Relaxed surfaces of RbNb16Si4Te16 (P4/m)

Miller indices refer to the conventional cell with roughly a = 10.4 Å, c = 9.7 Å. A slab's termination, or an adsorbate's site, needn't be the most stable one. Unless it was free, the lattice is the bulk crystal's, which may come from another functional.

A (112) slab (48 Nb, 3 Rb, 12 Si and 48 Te atoms), relaxed in r2SCAN+rVV10 with the first 69 atoms held:
111
Lattice="14.7007 0 0 0 17.6071 0 0 0 32.1917" pbc="T T F"
Nb 9.541 4.737 12.443
Nb 2.192 13.547 12.439
Nb 6.291 8.38 12.945
Nb 13.641 17.182 12.943
Te 3.824 3.845 13.032
Te 11.187 12.643 13.035
Si 7.35 6.001 13.063
Si 0 14.803 13.061
Nb 6.636 3.504 13.256
Nb 13.994 12.307 13.257
Te 3.577 7.673 13.408
Te 10.927 16.478 13.41
Nb 9.402 7.552 13.491
Nb 2.051 16.354 13.489
Te 9.133 2.389 13.991
Te 1.789 11.203 13.985
Te 12.918 2.14 14.155
Te 5.561 10.934 14.162
Te 11.124 5.659 14.736
Nb 5.299 5.782 14.658
Te 3.774 14.464 14.738
Nb 12.649 14.584 14.655
Nb 0.714 1.025 14.89
Nb 8.057 9.83 14.89
Te 3.526 0.685 15.115
Si 7.35 7.333 15.085
Te 10.864 9.494 15.111
Si 0 16.136 15.083
Nb 8.41 4.955 15.203
Nb 1.06 13.756 15.201
Nb 5.159 8.59 15.707
Nb 12.51 17.399 15.703
Te 1.206 3.679 16.041
Te 8.556 12.484 16.043
Te 6.144 3.515 16.149
Rb 7.35 16.803 16.096
Te 13.495 12.32 16.151
Nb 9.542 7.41 16.485
Nb 2.19 16.207 16.489
Nb 13.641 2.243 16.991
Nb 6.291 11.045 16.988
Te 3.836 6.506 17.081
Si 7.35 8.666 17.107
Te 11.175 15.315 17.077
Si 0 17.471 17.108
Nb 6.644 6.17 17.302
Nb 13.987 14.975 17.301
Nb 2.051 1.415 17.537
Te 10.927 1.536 17.454
Nb 9.402 10.217 17.534
Te 3.577 10.341 17.456
Te 9.14 5.066 18.03
Te 1.783 13.859 18.036
Te 12.911 4.797 18.207
Te 5.568 13.61 18.201
Nb 5.299 8.447 18.7
Nb 12.649 17.253 18.703
Te 11.124 8.327 18.783
Te 3.774 17.129 18.781
Nb 0.707 3.693 18.935
Nb 8.064 12.495 18.936
Si 0 1.197 19.13
Si 7.35 9.999 19.129
Te 3.514 3.357 19.156
Nb 8.41 7.619 19.246
Te 10.876 12.155 19.16
Nb 1.06 16.425 19.249
Nb 5.16 11.262 19.748
Nb 12.509 2.453 19.752
Te 1.181 15.546 7.72
Te 11.191 13.53 9.022
Nb 13.657 14.712 9.066
Nb 2.137 13.855 9.646
Te 12.887 17.154 10.129
Te 5.585 8.192 10.172
Te 3.596 11.646 10.352
Nb 12.63 12.024 10.791
Nb 8.053 7.102 10.906
Si 0.022 13.364 10.874
Nb 0.711 15.949 10.878
Si 7.366 4.621 11.061
Te 10.845 6.804 11.105
Te 3.586 15.706 11.107
Nb 1.096 11.182 11.348
Nb 5.216 5.897 11.72
Te 13.568 9.599 11.692
Nb 12.563 14.726 11.656
Te 8.563 9.75 11.94
Te 1.212 1.027 11.997
Rb 14.661 5.646 13.171
Rb 0.04 10.354 19.021
Te 13.489 14.973 20.194
Te 6.138 6.249 20.252
Nb 2.138 1.274 20.536
Te 1.133 6.4 20.5
Nb 9.484 10.102 20.472
Nb 13.605 4.817 20.844
Te 11.115 0.293 21.085
Te 3.856 9.196 21.087
Si 7.335 11.378 21.131
Nb 13.99 0.051 21.314
Si 14.679 2.635 21.317
Nb 6.648 8.897 21.286
Nb 2.07 3.976 21.401
Te 11.104 4.354 21.84
Te 9.116 7.807 22.019
Te 1.813 16.453 22.063
Nb 12.564 2.144 22.545
Nb 1.044 1.287 23.126
Te 3.51 2.469 23.169
Te 13.52 0.453 24.472

A (112) slab (80 Nb, 5 Rb, 20 Si and 80 Te atoms), relaxed in r2SCAN+rVV10 with the first 69 atoms held:
185
Lattice="14.7007 0 0 0 17.6071 0 0 0 40.2824" pbc="T T F"
Nb 9.542 7.41 16.485
Nb 2.19 16.207 16.489
Nb 13.641 2.243 16.991
Nb 6.291 11.045 16.988
Te 3.836 6.506 17.081
Si 7.35 8.666 17.107
Te 11.175 15.315 17.077
Si 0 17.471 17.108
Nb 6.644 6.17 17.302
Nb 13.987 14.975 17.301
Nb 2.051 1.415 17.537
Te 10.927 1.536 17.454
Nb 9.402 10.217 17.534
Te 3.577 10.341 17.456
Te 9.14 5.066 18.03
Te 1.783 13.859 18.036
Te 12.911 4.797 18.207
Te 5.568 13.61 18.201
Nb 5.299 8.447 18.7
Nb 12.649 17.253 18.703
Te 11.124 8.327 18.783
Te 3.774 17.129 18.781
Nb 0.707 3.693 18.935
Nb 8.064 12.495 18.936
Si 0 1.197 19.13
Si 7.35 9.999 19.129
Te 3.514 3.357 19.156
Nb 8.41 7.619 19.246
Te 10.876 12.155 19.16
Nb 1.06 16.425 19.249
Nb 5.16 11.262 19.748
Nb 12.509 2.453 19.752
Te 1.206 6.347 20.088
Rb 0 10.666 20.141
Te 8.556 15.15 20.086
Te 6.144 6.183 20.196
Te 13.495 14.985 20.194
Nb 2.192 1.273 20.53
Nb 9.541 10.07 20.534
Nb 13.641 4.908 21.034
Nb 6.291 13.713 21.036
Te 11.187 0.369 21.126
Te 3.824 9.178 21.122
Si 0 2.529 21.152
Si 7.35 11.334 21.154
Nb 13.994 0.033 21.347
Nb 6.636 8.838 21.347
Te 10.927 4.204 21.501
Te 3.577 13.006 21.499
Nb 2.051 4.08 21.579
Nb 9.402 12.885 21.582
Te 9.133 7.722 22.082
Te 1.789 16.536 22.075
Te 12.918 7.473 22.246
Te 5.561 16.267 22.252
Nb 12.649 2.31 22.746
Nb 5.299 11.116 22.748
Te 3.774 2.19 22.829
Te 11.124 10.992 22.827
Nb 0.714 6.358 22.981
Nb 8.057 15.163 22.98
Si 0 3.862 23.174
Te 3.526 6.018 23.205
Si 7.35 12.667 23.176
Te 10.864 14.827 23.202
Nb 1.06 1.482 23.292
Nb 8.41 10.288 23.294
Nb 12.51 5.125 23.794
Nb 5.159 13.923 23.798
Te 1.171 15.474 7.722
Te 11.172 13.469 9.064
Nb 13.643 14.65 9.073
Nb 2.134 13.803 9.664
Te 5.666 8.232 10.126
Te 12.886 17.1 10.121
Te 3.601 11.611 10.415
Nb 8.091 7.078 10.916
Nb 12.604 11.982 10.856
Si 0.015 13.308 10.877
Nb 0.706 15.906 10.866
Si 7.346 4.638 11.064
Te 10.864 6.697 11.133
Te 3.575 15.674 11.104
Nb 1.114 11.144 11.444
Nb 5.244 5.944 11.665
Nb 12.554 14.682 11.665
Te 13.573 9.572 11.774
Te 8.637 9.715 11.949
Te 1.216 0.995 11.989
Nb 9.453 4.696 12.504
Nb 2.17 13.536 12.456
Nb 6.332 8.37 12.91
Nb 13.658 17.147 12.938
Te 3.811 3.94 12.996
Si 0.005 14.767 13.046
Si 7.348 6.017 13.124
Te 11.145 12.636 13.105
Nb 6.576 3.577 13.255
Rb 14.588 5.844 13.318
Te 3.606 7.697 13.3
Nb 14.012 12.315 13.265
Te 10.926 16.465 13.4
Nb 9.425 7.488 13.496
Nb 2.036 16.328 13.493
Te 8.994 2.381 14.015
Te 12.917 2.13 14.128
Te 5.594 10.941 14.141
Te 1.82 11.188 14.108
Nb 5.272 5.802 14.625
Nb 12.666 14.578 14.648
Te 11.078 5.555 14.748
Te 3.785 14.458 14.756
Nb 0.715 1.02 14.89
Nb 8.081 9.804 14.874
Te 3.532 0.676 15.1
Si 7.354 7.329 15.091
Te 10.897 9.474 15.112
Si 14.698 16.129 15.08
Nb 8.369 4.918 15.211
Nb 1.055 13.765 15.201
Nb 5.173 8.593 15.688
Nb 12.513 17.402 15.704
Te 8.559 12.474 16.036
Te 6.076 3.522 16.099
Te 1.219 3.678 16.052
Te 13.494 12.311 16.177
Rb 7.593 16.639 16.595
Rb 7.107 4.693 23.687
Te 1.206 9.022 24.106
Te 13.481 0.048 24.23
Te 8.625 0.203 24.183
Te 6.141 8.859 24.246
Nb 2.188 3.93 24.579
Nb 9.528 12.74 24.594
Nb 13.646 7.568 25.081
Nb 6.332 16.415 25.072
Te 11.169 3.049 25.182
Si 0.002 5.203 25.203
Te 3.804 11.859 25.17
Si 7.347 14.004 25.192
Nb 13.986 2.705 25.393
Nb 6.619 11.529 25.409
Te 10.916 6.874 25.526
Te 3.623 15.778 25.535
Nb 2.035 6.755 25.634
Nb 9.428 15.531 25.657
Te 9.107 10.392 26.142
Te 1.783 1.595 26.154
Te 12.88 10.145 26.174
Te 5.707 1.344 26.267
Nb 12.664 5.005 26.79
Nb 5.276 13.844 26.786
Te 3.775 4.868 26.882
Nb 8.125 0.149 27.027
Nb 0.689 9.017 27.018
Te 11.095 13.635 26.982
Rb 0.113 15.489 26.965
Si 14.696 6.565 27.237
Te 3.556 8.696 27.177
Si 7.352 15.316 27.159
Nb 1.043 4.186 27.345
Te 10.889 17.393 27.286
Nb 8.369 12.963 27.373
Nb 12.531 7.797 27.826
Nb 5.248 16.637 27.779
Te 13.485 2.73 28.293
Te 6.063 11.618 28.333
Te 1.128 11.761 28.509
Nb 2.146 6.651 28.618
Nb 9.457 15.388 28.617
Nb 13.587 10.188 28.839
Te 3.836 14.635 29.149
Te 11.125 5.659 29.179
Si 7.355 16.694 29.218
Nb 13.994 5.427 29.417
Si 14.686 8.024 29.406
Nb 2.096 9.351 29.427
Nb 6.61 14.254 29.366
Te 11.1 9.722 29.868
Te 1.815 4.232 30.161
Te 9.035 13.1 30.156
Nb 12.567 7.53 30.619
Nb 1.058 6.683 31.21
Te 3.528 7.863 31.219
Te 13.53 5.859 32.561

A (111) slab (32 Nb, 2 Rb, 8 Si and 32 Te atoms), relaxed in r2SCAN+rVV10 with the first 44 atoms held:
74
Lattice="14.2111 0 0 6.6076 12.5816 0 0 0 31.9649" pbc="T T F"
Te 17.111 8.258 12.54
Nb 2.662 2.847 12.593
Te 6.781 8.277 12.925
Nb 11.449 0.728 13.04
Nb 13.941 2.397 12.984
Si 20.491 12.384 13.153
Nb 16.511 10.812 13.604
Te 13.786 9.741 13.806
Te 9.849 10.434 13.847
Te 8.659 0.765 13.929
Te 4.726 1.447 13.963
Nb 1.997 0.381 14.167
Si 18.84 11.386 14.617
Nb 7.064 10.46 14.729
Te 11.728 2.909 14.847
Nb 18.777 8.788 14.781
Te 15.601 2.931 15.221
Nb 15.847 8.339 15.18
Rb 7.604 4.595 15.349
Nb 13.571 0.852 15.519
Te 13.817 6.26 15.478
Nb 10.642 0.402 15.918
Te 3.479 6.282 15.852
Nb 14.751 11.311 15.97
Si 17.186 10.386 16.082
Nb 13.21 8.809 16.531
Te 10.481 7.743 16.736
Te 6.548 8.425 16.77
Te 11.966 11.338 16.852
Te 8.028 12.031 16.893
Nb 19.515 10.96 17.094
Si 15.535 9.388 17.546
Nb 15.477 6.793 17.714
Nb 17.969 8.463 17.659
Te 8.426 0.913 17.774
Nb 12.545 6.343 18.106
Te 12.307 0.932 18.159
Te 10.504 4.265 18.396
Nb 16.873 11.435 18.449
Te 14.384 4.284 18.781
Nb 13.941 10.986 18.84
Nb 11.449 9.316 18.896
Si 13.884 8.39 19.009
Nb 9.903 6.819 19.46
Te 14.216 1.384 7.873
Nb 8.048 12.233 9.418
Te 6.171 10.211 9.609
Te 10.298 10.73 9.793
Nb 14.529 2.704 10.245
Nb 13.227 0.242 10.71
Te 17.09 11.75 10.876
Te 11.877 2.785 11.016
Te 15.467 4.917 11.534
Si 1.463 0.924 11.576
Nb 7.873 10.855 11.844
Nb 10.267 12.385 11.98
Nb 19.151 10.353 12.247
Te 17.468 6.446 19.721
Te 8.708 9.32 19.793
Te 18.932 10.027 19.823
Nb 16.197 8.966 20.037
Rb 1.037 0.358 20.348
Si 12.248 7.402 20.408
Nb 12.162 4.846 20.58
Nb 14.639 6.438 20.584
Te 11.676 11.447 20.748
Te 15.589 11.53 21.088
Nb 13.542 9.412 21.396
Nb 10.68 8.912 21.737
Si 10.563 6.363 21.884
Te 14.102 4.433 22.568
Te 15.552 7.978 22.764
Nb 12.865 6.945 22.851
Te 12.275 9.455 23.96

A (111) slab (48 Nb, 3 Rb, 12 Si and 48 Te atoms), relaxed in r2SCAN+rVV10 with the first 44 atoms held:
111
Lattice="14.2111 0 0 6.6076 12.5816 0 0 0 37.8212" pbc="T T F"
Nb 13.571 0.852 15.519
Te 13.817 6.26 15.478
Nb 10.642 0.402 15.918
Te 3.479 6.282 15.852
Nb 14.751 11.311 15.97
Si 17.186 10.386 16.082
Nb 13.21 8.809 16.531
Te 10.481 7.743 16.736
Te 6.548 8.425 16.77
Te 11.966 11.338 16.852
Te 8.028 12.031 16.893
Nb 19.515 10.96 17.094
Si 15.535 9.388 17.546
Nb 15.477 6.793 17.714
Nb 17.969 8.463 17.659
Te 8.426 0.913 17.774
Nb 12.545 6.343 18.106
Te 12.307 0.932 18.159
Te 10.504 4.265 18.396
Nb 16.873 11.435 18.449
Te 14.384 4.284 18.781
Nb 13.941 10.986 18.84
Nb 11.449 9.316 18.896
Si 13.884 8.39 19.009
Nb 9.903 6.819 19.46
Te 7.179 5.748 19.662
Te 17.452 6.441 19.703
Te 8.659 9.353 19.785
Te 18.937 10.035 19.819
Nb 16.208 8.97 20.024
Si 12.232 7.392 20.473
Nb 12.169 4.795 20.637
Nb 14.667 6.467 20.585
Te 11.728 11.497 20.703
Nb 9.239 4.345 21.036
Te 15.601 11.519 21.077
Rb 0.996 0.602 21.206
Te 7.209 2.266 21.334
Nb 13.571 9.44 21.375
Te 11.082 2.288 21.708
Nb 8.143 7.318 21.826
Nb 10.642 8.99 21.774
Si 10.578 6.393 21.938
Nb 6.602 4.816 22.388
Te 14.255 1.389 7.885
Nb 8.078 12.229 9.433
Te 6.191 10.214 9.612
Te 10.317 10.702 9.804
Nb 14.547 2.693 10.27
Nb 13.24 0.243 10.714
Te 17.098 11.756 10.885
Te 11.886 2.774 11.015
Si 1.485 0.912 11.58
Te 15.344 4.89 11.705
Nb 7.872 10.839 11.871
Nb 10.263 12.335 11.993
Nb 19.167 10.366 12.254
Te 17.135 8.265 12.537
Nb 2.51 2.813 12.828
Te 6.79 8.281 12.916
Nb 13.954 2.379 12.998
Nb 11.475 0.732 13.053
Si 20.517 12.407 13.147
Te 4.841 1.604 13.645
Nb 16.508 10.812 13.601
Te 13.785 9.753 13.811
Te 8.664 0.77 13.913
Te 9.851 10.387 13.903
Nb 1.976 0.388 14.159
Si 18.846 11.39 14.615
Nb 7.062 10.474 14.715
Nb 18.775 8.79 14.781
Te 11.723 2.921 14.868
Nb 15.845 8.342 15.174
Te 15.568 2.941 15.328
Rb 7.648 4.652 16.021
Te 14.155 4.423 22.63
Te 3.828 3.78 22.66
Te 5.364 7.354 22.725
Te 15.648 8.025 22.73
Nb 12.906 6.963 22.95
Si 8.929 5.392 23.403
Nb 11.364 4.47 23.506
Nb 8.864 2.797 23.575
Te 8.425 9.493 23.642
Nb 5.9 2.36 23.963
Te 12.289 9.53 24.019
Te 3.849 0.37 24.281
Nb 10.274 7.432 24.305
Te 7.69 0.277 24.627
Nb 7.341 6.98 24.715
Nb 4.836 5.34 24.794
Si 7.28 4.397 24.86
Nb 3.345 2.897 25.37
Te 10.863 2.431 25.558
Te 16.322 5.377 25.735
Te 12.337 6.025 25.676
Nb 9.595 4.957 25.886
Rb 15.26 9.043 26.17
Si 5.671 3.423 26.292
Nb 8.04 2.438 26.428
Nb 5.543 0.871 26.468
Te 5.113 7.467 26.645
Te 9.013 7.527 26.948
Nb 6.975 5.414 27.263
Nb 4.12 4.941 27.65
Si 3.987 2.4 27.796
Te 7.518 0.429 28.415
Te 8.988 3.959 28.613
Nb 6.298 2.949 28.734
Te 5.752 5.467 29.849
